Relaxed crystal structures

VCoB8 (P2/m), relaxed in r2SCAN:
{"group": "P2/m", "cell": {"a": 4.674, "b": 2.953, "c": 5.385, "beta": 90.2}, "sites": [["V", "1a", 0, 0, 0], ["Co", "1h", 0.5, 0.5, 0.5], ["B", "2m", 0.1579, 0, 0.6271], ["B", "2m", 0.2431, 0, 0.3171], ["B", "2n", 0.3448, 0.5, 0.1258], ["B", "2n", 0.2645, 0.5, 0.8085]]}

Ta5Co2B12 (Immm), relaxed in r2SCAN:
{"group": "Immm", "cell": {"a": 3.232, "b": 33.82, "c": 3.075}, "sites": [["Ta", "2d", 0.5, 0, 0.5], ["Ta", "4h", 0, 0.5794, 0.5], ["Ta", "4g", 0, 0.6595, 0], ["Co", "4h", 0, 0.7266, 0.5], ["B", "4g", 0, 0.0266, 0], ["B", "4h", 0, 0.0534, 0.5], ["B", "4h", 0, 0.107, 0.5], ["B", "4g", 0, 0.1336, 0], ["B", "4g", 0, 0.1877, 0], ["B", "4h", 0, 0.2146, 0.5]]}

UCoB4 (Pbam), relaxed in r2SCAN:
{"group": "Pbam", "cell": {"a": 5.909, "b": 11.428, "c": 3.428}, "sites": [["U", "4g", 0.1283, 0.1501, 0], ["Co", "4g", 0.1323, 0.4112, 0], ["B", "4h", 0.2847, 0.3139, 0.5], ["B", "4h", 0.3649, 0.4661, 0.5], ["B", "4h", 0.387, 0.0456, 0.5], ["B", "4h", 0.4749, 0.1909, 0.5]]}

V2CoB6 (P6/mmm), relaxed in r2SCAN:
{"group": "P6/mmm", "cell": {"a": 2.987, "c": 8.796}, "sites": [["Co", "1a", 0, 0, 0], ["V", "2e", 0, 0, 0.3287], ["B", "4h", "1/3", "2/3", 0.1593], ["B", "2d", "1/3", "2/3", 0.5]]}

V2CoB6 (R-3m), relaxed in r2SCAN:
{"group": "R-3m", "cell": {"a": 5.136, "c": 9.241}, "sites": [["Co", "3a", 0, 0, 0], ["V", "6c", 0, 0, 0.3369], ["B", "18g", 0.3355, 0, 0.5]]}

V5Co2B12 (Immm), relaxed in r2SCAN:
{"group": "Immm", "cell": {"a": 3.001, "b": 32.882, "c": 2.974}, "sites": [["V", "2d", 0.5, 0, 0.5], ["V", "4h", 0, 0.5784, 0.5], ["V", "4g", 0, 0.6571, 0], ["Co", "4h", 0, 0.7258, 0.5], ["B", "4g", 0, 0.0262, 0], ["B", "4h", 0, 0.0526, 0.5], ["B", "4h", 0, 0.1052, 0.5], ["B", "4g", 0, 0.1315, 0], ["B", "4g", 0, 0.1842, 0], ["B", "4h", 0, 0.2129, 0.5]]}

Cr3AlB4 (Pmmm), relaxed in r2SCAN:
{"group": "Pmmm", "cell": {"a": 2.923, "b": 2.971, "c": 8.041}, "sites": [["Al", "1b", 0.5, 0, 0], ["Cr", "1h", 0.5, 0.5, 0.5], ["Cr", "2r", 0, 0.5, 0.2012], ["B", "2q", 0, 0, 0.3926], ["B", "2s", 0.5, 0, 0.2774]]}
